Relaxed structures: amorphous Ge20As5S45Te30

A learned potential made each cell by melting and quenching, and DFT then relaxed it at 0 K.

A cell of the glass, with its volume free (As4Ge20S45Te30), relaxed in r2SCAN+rVV10:
99
Lattice="14.4975 0 0 0 14.4975 0 0 0 14.4975" pbc="T T T"
S 6.235 12.91 0.117
S 9.703 13.604 0.239
S 5.833 3.949 0.332
Ge 9.298 1.247 0.725
S 3.149 10.88 0.674
S 3.738 1.216 0.827
As 1.633 0.397 0.855
S 13.668 9.541 0.993
Te 14.4 4.312 1.505
Te 2.307 5.675 1.515
Ge 5.101 11.619 1.528
S 6.509 9.898 1.616
S 11.139 2.056 1.738
S 7.459 1.198 1.973
S 13.026 13.116 1.966
Ge 7.028 3.374 2.118
S 8.793 4.747 2.058
Ge 10.804 13.033 2.105
S 10.577 10.855 2.518
Ge 12.864 10.907 2.477
S 5.937 6.721 2.598
Te 0.784 2.001 2.744
Te 1.922 12.983 2.898
Ge 5.732 8.795 3.386
Ge 10.69 1.492 3.842
S 3.523 9.058 3.806
S 2.628 5.293 3.866
Te 4.679 12.559 3.908
S 5.775 3.496 3.957
S 9.926 13.925 3.951
Ge 9.397 4.647 4.197
S 11.494 5.378 4.369
Ge 6.165 5.627 4.513
S 13.747 10.506 4.499
S 12.609 1.818 4.907
Ge 3.138 7.181 4.947
S 9.12 2.592 4.976
Te 7.306 11.599 5.148
S 6.967 9.128 5.176
Te 1.226 14.099 5.363
S 8.155 5.933 5.497
Te 12.859 12.396 5.656
Ge 12.328 3.86 5.781
Te 3.139 1.485 6.034
Te 7.137 0.168 6.094
S 14.383 4.625 6.104
S 4.85 6.327 6.156
S 1.639 7.658 6.524
Te 10.955 8.745 6.465
As 1.642 9.901 6.667
Te 5.588 12.677 7.291
S 10.839 0.123 7.427
Te 10.913 11.195 7.478
S 11.193 3.86 7.703
S 12.897 7.892 7.85
S 14.026 1.563 8.009
Te 6.171 3.163 7.953
Ge 0.155 3.711 8.125
As 8.701 14.273 8.268
Te 3.832 0.366 8.543
Ge 11.837 1.84 8.464
S 2.324 4.079 8.568
Te 14.216 9.692 8.551
Te 3.336 10.552 8.677
Te 8.023 8.22 8.909
Te 1.85 12.93 8.874
Te 8.238 2.1 9.43
Te 5.324 7.736 9.395
Te 8.507 10.752 9.758
S 13.838 4.856 9.877
S 2.201 7.327 10.087
S 13.029 13.119 10.115
Te 4.819 3.737 10.331
Ge 1.506 5.194 10.38
S 11.433 1.967 10.627
S 0.817 1.129 11.171
S 9.447 13.483 11.191
Ge 11.44 14.253 11.229
S 6.714 4.487 11.631
Te 12.599 8.629 11.736
Ge 5.452 8.443 11.917
S 5.278 10.693 11.921
As 14.409 13.629 11.866
S 1.533 10.319 12.113
Ge 1.947 8.108 12.192
S 6.018 0.962 12.36
S 3.223 13.406 12.507
Te 8.824 10.387 12.605
Te 2.355 4.209 12.695
Te 7.839 7.845 12.828
Te 14.278 6.883 13.014
Ge 3.396 11.215 12.978
Te 0.217 2.503 13.109
S 12.646 14.345 13.149
Ge 6.878 2.856 13.181
S 3.856 7.59 13.28
S 9.097 2.583 13.449
Ge 4.75 14.374 13.846
Te 11.537 9.889 14.004

A cell of the glass, with its volume free (As6Ge20S45Te30), relaxed in r2SCAN+rVV10:
101
Lattice="14.6632 0 0 0 14.6632 0 0 0 14.6632" pbc="T T T"
S 12.571 5.982 0.102
Ge 1.98 7.874 0.238
Te 1.19 3.667 0.318
S 13.393 9.332 0.432
Ge 6.086 11.93 0.546
S 8.264 12.536 0.542
S 11.836 12.48 0.582
Te 5.322 2.004 1.203
S 6.861 5.686 1.188
Te 1.063 11.448 1.245
Te 9.474 3.472 1.326
Ge 14.316 5.546 1.499
Te 0.444 1.446 1.691
Te 2.829 13.532 1.653
Ge 4.929 6.609 1.805
S 0.857 7.365 2.122
Te 8.719 1.073 2.581
As 6.351 4.043 2.679
S 4.965 8.638 2.749
Te 7.308 9.094 2.709
S 10.77 7.302 2.764
Te 4.953 12.205 2.811
Te 11.422 0.561 2.931
S 13.428 4.534 3.264
S 12.684 10.245 3.312
S 4.411 5.124 3.374
Te 2.313 2.409 3.895
Ge 11.767 5.807 4.13
S 14.168 13.194 4.15
Ge 11.414 8.718 4.369
Te 5.482 1.04 4.595
As 10.928 13.206 4.572
Te 8.275 13.261 4.747
S 1.315 9.999 4.812
Ge 14.029 11.062 4.867
Te 10.171 3.996 5.134
Te 7.922 8.225 5.295
S 0.532 1.722 5.368
S 9.717 9.806 5.38
S 2.774 13.319 5.441
S 12.557 7.276 5.635
Ge 0.767 14.199 5.731
As 7.8 0.955 5.882
Te 4.177 2.902 6.171
S 3.715 8.395 6.328
S 11.51 14.423 6.376
S 5.221 11.847 6.722
S 12.999 10.886 6.824
Ge 1.882 9.559 6.938
S 2.026 5.353 7.066
Te 13.212 3.54 7.155
Te 9.564 5.277 7.5
Ge 12.778 12.998 7.516
As 3.434 12.937 7.593
S 6.621 0.585 7.83
S 0.071 14.031 7.835
Te 5.843 5.489 7.981
S 0.306 8.399 8.035
As 0.996 3.602 8.184
Ge 4.782 7.872 8.223
S 2.156 11.216 8.377
Ge 6.213 11.283 8.636
S 8.321 12.085 8.655
Ge 1.647 6.776 8.76
S 6.609 9.085 8.775
Te 11.988 5.226 8.985
S 9.887 0.792 9.197
Ge 8.015 14.241 9.216
S 11.974 12.405 9.487
S 3.322 7.762 9.898
S 13.016 1.222 10.21
Te 0.496 5.101 10.343
S 4.904 11.885 10.335
Ge 11.422 14.345 10.396
Te 8.868 7.002 10.512
Te 6.511 5.51 10.613
Te 2.159 1.224 11.005
S 7.128 14.624 11.228
Te 10.746 3.352 11.675
S 12.237 8.342 11.827
S 8.194 11.176 11.765
Ge 6.43 12.594 11.816
S 12.603 10.361 11.898
Ge 14.41 1.173 12.026
Te 3.3 3.545 12.006
S 10.663 13.602 12.344
Te 9.957 5.806 12.697
S 14.169 13.848 13.039
S 0.879 7.155 13.059
Te 5.661 2.731 13.223
Te 13.453 3.321 13.211
S 5.063 13.029 13.543
Ge 13.461 7.688 13.616
Te 9.25 1.937 13.708
Ge 8.356 10.716 13.921
Ge 11.88 10.597 14.025
As 12.137 14.33 13.959
S 10.026 9.349 14.391
S 3.766 6.599 14.54
S 6.406 9.785 14.494
S 2.561 10.012 14.614

A cell of the glass, with its volume free (As4Ge20S45Te30), relaxed in r2SCAN+rVV10:
99
Lattice="14.449 0 0 0 14.449 0 0 0 14.449" pbc="T T T"
Te 2.865 10.882 0.141
S 11.772 7.939 0.528
Ge 9.554 12.405 0.741
Ge 13.926 7.516 0.909
Te 3.374 3.413 1.015
S 14.354 5.361 1.067
S 10.904 14.127 1.071
S 10.223 3.085 1.247
S 7.527 12.223 1.645
Ge 6.661 1.504 1.673
Ge 5.458 9.103 1.823
S 7.607 8.483 1.855
S 10.51 10.714 1.861
Te 4.713 14.175 1.907
Te 5.875 3.921 2.086
S 4.175 7.32 2.195
S 0.46 8.846 2.419
Ge 8.436 10.41 2.608
Te 2.775 1.42 2.861
S 13.825 2.778 3.155
Ge 13.709 5.001 3.173
Ge 9.728 2.301 3.278
S 5.056 10.726 3.341
Te 13.712 13.331 3.345
S 8.009 0.894 3.379
S 11.805 6.14 3.447
Te 1.537 11.936 3.976
S 9.084 4.138 4.349
Ge 4.107 7.316 4.442
S 11.049 0.966 4.494
Ge 0.641 7.94 4.481
S 0.811 5.711 4.591
S 8.444 10.46 4.839
Te 12.01 11.721 4.796
Ge 12.846 2.148 5.101
Ge 6.26 10.021 5.095
Te 3.698 4.909 5.243
Ge 10.889 5.094 5.22
S 2.586 8.752 5.244
S 6.05 7.826 5.409
Te 3.047 13.631 5.496
S 13.543 8.671 5.864
Te 5.806 1.77 6.051
Te 6.253 4.45 6.181
S 12.443 3.968 6.309
S 9.887 6.335 6.799
S 5.541 11.309 6.764
Te 14.15 0.832 6.918
Te 1.704 2.788 6.988
S 9.204 2.771 7.339
Te 8.815 13.701 7.327
Te 12.486 12.277 7.408
As 13.463 6.957 7.481
S 1.291 6.714 7.784
Te 0.724 11.101 7.79
Ge 9.671 4.728 8.41
S 7.625 8.554 8.413
Te 2.413 13.323 8.388
Te 4.468 1.732 8.451
Ge 6.79 10.626 8.515
As 9.337 1.232 8.959
Te 1.273 4.685 9.04
S 12.877 8.258 9.098
S 7.715 5.155 9.448
As 8.476 12.191 9.421
S 4.457 6.892 9.462
S 11.481 4.541 9.662
Ge 6.159 8.214 10.09
Te 6.877 1.476 10.173
S 5.362 10.315 10.241
S 13.46 1.807 10.348
Te 0.749 10.323 10.46
Te 6.467 13.294 10.781
Te 11.163 6.6 10.879
S 12.105 13.247 10.941
Te 1.634 1.846 11.1
Te 2.897 7.599 11.137
Te 1.327 12.955 11.333
As 4.631 4.104 11.443
Ge 7.869 5.618 11.667
S 11.436 9.685 11.666
Ge 12.47 0.799 11.996
S 4.093 2.005 12.026
S 7.104 7.71 12.017
S 10.441 1.748 12.349
Ge 11.416 11.801 12.448
S 6.54 4.134 12.692
S 9.796 5.468 12.675
S 9.287 12.152 13.007
Te 2.997 5.471 13.052
Te 0.519 2.814 13.44
S 0.209 8.297 13.377
Ge 12.661 9.331 13.475
Te 3.309 13.321 13.476
S 13.734 0.744 13.858
S 12.9 11.478 14.103
S 7.625 0.843 14.176
S 4.968 9.743 14.194
Ge 9.804 1.294 14.426

A cell of the glass, with its volume free (As6Ge20S45Te30), relaxed in r2SCAN+rVV10:
101
Lattice="14.5637 0 0 0 14.5637 0 0 0 14.5637" pbc="T T T"
Te 4.209 11.29 0.229
Te 9.589 9.291 0.292
Te 1.686 8.304 0.466
Te 9.081 4.518 1.022
Te 4.81 5.876 1.366
Te 3.095 13.55 1.441
S 4.97 0.427 1.59
Te 5.649 8.448 1.725
S 13.3 12.016 1.653
S 10.207 13.944 2.013
As 11.451 4.915 2.186
Te 13.99 7.991 2.439
S 0.58 0.886 2.496
Te 8.084 2.302 2.46
Te 8.334 8.154 2.452
S 6.978 12.012 2.609
Ge 11.798 12.77 3.109
Te 11.228 7.27 3.408
Ge 8.873 12.842 3.44
S 3.611 2.936 3.832
S 11.298 3.544 3.936
S 10.379 11.277 4.02
Ge 1.528 2.165 4.053
S 3.365 6.711 4.078
S 1.183 12.007 4.101
Ge 0.289 14.048 4.258
S 0.519 4.133 4.355
Ge 9.131 3.445 4.531
S 7.763 5.255 4.595
S 4.229 10.325 4.623
Ge 5.928 11.788 4.585
Ge 2.636 4.738 4.754
S 12.706 13.948 4.797
S 0.237 8.133 4.853
S 4.708 13.606 5.063
S 8.363 14.34 5.054
As 13.256 9.601 5.434
Ge 3.044 12.105 5.358
S 1.367 0.715 5.772
S 7.404 11.057 6.119
Ge 3.896 6.966 6.287
S 6.054 7.497 6.534
S 9.358 2.668 6.629
Te 11.339 8.107 6.591
Ge 7.24 5.612 6.718
Ge 8.501 12.909 6.766
S 3.065 4.983 6.939
Te 12.68 5.2 7.005
S 2.761 8.614 7.221
S 14.153 10.741 7.176
Te 10.913 12.149 7.359
S 2.476 12.203 7.522
Ge 10.322 4.427 7.699
S 9.038 6.284 7.819
Te 13.592 2.617 7.851
S 6.265 3.954 7.908
As 4.642 12.33 8.16
Te 1.125 7.24 8.449
Te 4.998 0.348 8.526
As 11.521 14.238 8.93
Te 7.619 13.94 9.025
Ge 13.71 9.989 9.243
S 13.698 13.566 9.241
S 7.332 9.28 9.294
Te 11.543 8.632 9.399
S 10.338 3.707 9.817
S 4.575 6.833 9.82
Ge 5.785 4.963 9.853
Ge 12.537 3.322 10.078
S 0.869 8.852 10.17
S 13.733 11.944 10.487
Te 10.176 12.599 10.467
Ge 6.487 7.701 10.606
Te 4.194 11.435 10.627
S 13.467 5.248 10.863
S 7.59 5.787 10.903
S 4.71 3.347 10.952
S 1.199 2.404 11.095
As 6.814 10.675 11.062
Te 7.575 1.455 11.648
S 12.216 1.691 11.607
As 5.528 13.779 11.553
Ge 0.569 4.336 12.043
S 2.207 5.811 12.246
S 6.294 8.959 12.432
S 3.868 0.359 12.514
Ge 14.245 1.679 12.582
Te 9.325 14.069 12.749
Ge 3.971 4.518 12.762
Te 13.018 9.819 12.892
Te 0.413 13.92 13.398
Te 10.455 7.035 13.524
Te 1.161 10.558 13.541
S 5.599 5.768 13.6
Te 6.513 12.453 13.726
S 6.935 2.271 13.827
S 14.305 3.475 13.953
Te 13.317 7.32 14.049
Ge 4.847 1.488 14.186
Te 12.454 13.333 14.322
S 3.324 3.119 14.39

A cell of the glass, with its volume free (As4Ge20S45Te30), relaxed in r2SCAN+rVV10:
99
Lattice="14.6633 0 0 0 14.6633 0 0 0 14.6633" pbc="T T T"
Te 12.227 13.723 0.044
Ge 11.487 11.248 0.134
Ge 8.709 10.078 0.391
S 0.648 12.51 0.369
Te 9.688 14.598 0.438
As 4.351 6.141 0.463
Ge 6.156 8.544 0.548
Ge 10.157 5.073 0.584
Te 3.624 0.269 0.725
S 6.642 10.678 1.056
S 12.094 4.18 1.333
S 1.466 9.16 1.506
Ge 0.314 7.27 1.753
S 10.325 10.441 1.912
S 8.567 5.48 2.055
S 5.419 7.226 2.192
S 13.006 7.619 2.71
Te 5.145 2.627 2.832
Te 2.716 12.238 2.76
S 13.342 11.317 2.918
S 14.298 0.008 2.972
S 1.914 6.348 3.028
S 0.732 3.073 3.088
Te 6.329 0.181 3.322
Te 9.525 7.313 3.327
Te 9.143 2.572 3.726
Ge 0.302 12.652 3.694
Te 11.138 0.597 3.892
Ge 13.485 9.366 4.053
Ge 0.946 4.864 4.375
Ge 0.559 1.354 4.516
S 3.717 12.004 4.972
S 2.644 0.818 5.1
Te 6.639 8.956 5.216
S 0.727 9.182 5.165
Te 10.057 13.289 5.429
As 7.454 1.284 5.45
S 13.826 5.626 5.473
S 11.802 9.643 5.527
Te 5.65 3.152 5.592
Te 10.498 4.092 5.587
Te 8.57 6.077 5.644
S 0.297 12.755 5.907
Te 4.086 8.241 6.048
Ge 2.418 13.465 6.046
S 2.306 4.616 6.133
S 13.916 1.759 6.282
Te 6.461 13.298 6.889
S 12.358 8.323 6.995
Ge 0.524 5.472 7.24
Ge 14.488 9.001 7.242
Te 7.77 10.168 7.405
As 0.836 2.169 7.901
S 7.255 4.435 7.852
Te 10.374 14.605 7.875
As 4.601 11.887 8.166
S 2.944 13.499 8.19
Te 4.823 6.997 8.361
S 0.807 7.341 8.398
Te 9.026 7.891 8.539
Te 0.207 11.076 8.718
S 14.58 4.033 8.811
Te 8.105 13.539 9.173
S 14.453 0.848 9.445
Te 10.877 11.32 9.866
Ge 7.707 4.656 9.956
Te 3.52 8.637 10.138
S 9.938 4.962 10.297
S 3.41 1.41 10.475
Te 13.292 10.206 10.727
Te 5.204 12.474 10.65
Te 9.431 9.219 10.891
Ge 1.353 0.766 11.041
S 6.705 6.422 11.029
Te 5.77 9.839 11.199
Te 10.882 1.19 11.296
S 6.734 3.077 11.277
S 0.982 13.267 11.418
Ge 10.601 3.703 12.024
S 3.505 4.781 12.027
S 12.777 4.282 12.329
Ge 5.758 4.833 12.259
Ge 3.233 2.596 12.398
Te 8.713 0.09 12.492
S 1.104 2.076 12.845
S 1.767 10.253 12.797
Ge 2.004 12.443 13.199
S 9.738 11.122 13.374
S 9.175 3.733 13.758
S 4.517 8.011 13.8
S 4.03 13.025 13.896
S 4.688 1.927 13.969
S 11.083 6.85 14.247
S 12.99 9.644 14.175
Ge 12.797 5.412 14.252
S 6.232 5.041 14.423
S 0.195 6.235 14.416
S 8.159 8.032 14.364
Ge 0.402 10.309 14.582

A cell of the glass, with its volume free (As6Ge20S45Te30), relaxed in r2SCAN+rVV10:
101
Lattice="14.364 0 0 0 14.364 0 0 0 14.364" pbc="T T T"
Te 2.852 2.567 0.267
Te 1.471 10.895 0.458
S 2.709 0.13 0.613
Te 2.82 7.092 0.726
Te 10.161 3.704 0.958
Te 10.355 0.398 1.113
S 11.712 7.559 1.328
Te 10.429 11.959 1.416
Ge 9.455 7.305 1.452
Te 5.277 6.482 1.704
S 8.249 9.248 1.658
Te 6.945 3.226 1.848
Te 5.556 13.761 2.086
S 0.989 9.567 2.491
Te 0.188 4.646 2.564
Te 2.657 3.122 2.907
S 13.892 13.049 2.984
As 9.201 0.503 3.5
S 8.832 6.48 3.49
Ge 11.837 12.415 3.623
Te 7.663 12.727 3.587
Te 5.453 1.838 3.725
Ge 7.817 8.465 3.707
Te 5.154 8.49 3.884
Ge 0.086 11.047 3.861
S 12.39 10.495 4.631
S 13.986 2.14 4.806
S 1.963 7.388 4.79
S 10.557 3.693 4.907
Ge 0.809 5.456 4.904
S 10.751 13.916 4.868
S 8.843 9.727 5.221
As 3.929 6.438 5.373
S 2.426 0.232 5.54
S 1.567 11.082 5.503
Ge 12.577 3.519 5.857
S 2.253 4.121 6.115
S 13.278 5.652 6.052
S 4.589 11.743 6.391
Ge 0.497 0.938 6.486
S 5.892 4.323 6.688
Te 9.539 7.876 6.729
S 8.17 1.681 6.752
S 13.436 13.616 6.836
Ge 9.884 3.087 6.963
Ge 3.364 13.449 7.222
Ge 0.382 11.862 7.253
S 3.768 7.11 7.509
S 7.838 12.61 7.502
S 11.902 2.634 7.797
S 4.672 0.694 8.059
Te 13.331 9.857 8.099
Ge 6.018 11.473 8.082
As 7.075 3.065 8.206
Ge 1.631 3.947 8.29
S 6.445 9.292 8.346
S 8.894 4.426 8.435
Ge 4.804 5.341 8.363
S 0.663 1.923 8.512
As 8.705 9.468 8.655
S 1.942 12.591 8.728
Te 11.521 6.886 8.995
S 10.508 14.129 8.959
S 0.484 5.725 9.085
S 3.54 3.844 9.455
Ge 8.519 13.314 9.489
S 6.388 5.976 9.797
Te 2.844 9.547 10.055
S 5.26 12.052 10.117
Ge 5.275 14.28 10.053
S 7.358 0.609 10.469
Te 9.218 7.766 10.636
Te 0.177 9.776 10.552
S 11.69 5.135 10.716
S 13.258 13.124 10.69
S 3.133 7.23 10.829
Ge 11.333 14.199 11.028
Ge 13.89 5.224 11.079
S 8.979 11.77 11.064
S 3.861 0.877 11.502
Ge 5.226 6.884 11.529
S 11.142 1.967 11.644
S 0.31 3.21 11.672
As 0.506 14.299 11.773
Te 6.784 3.342 12.205
S 1.806 12.454 12.275
S 9.764 13.179 12.334
Te 6.91 8.532 12.539
Te 11.191 9.657 12.546
Ge 12.955 2.381 12.879
Te 14.349 6.957 13.011
Ge 3.572 13.649 13.081
Te 4.727 4.951 13.289
As 11.736 7.181 13.443
Te 5.64 12.255 13.636
S 13.741 0.466 13.718
Te 8.635 5.663 13.924
Te 6.616 1.278 14.149
Te 3.933 9.642 14.303
S 12.439 3.959 14.36
Te 12.716 11.18 14.351
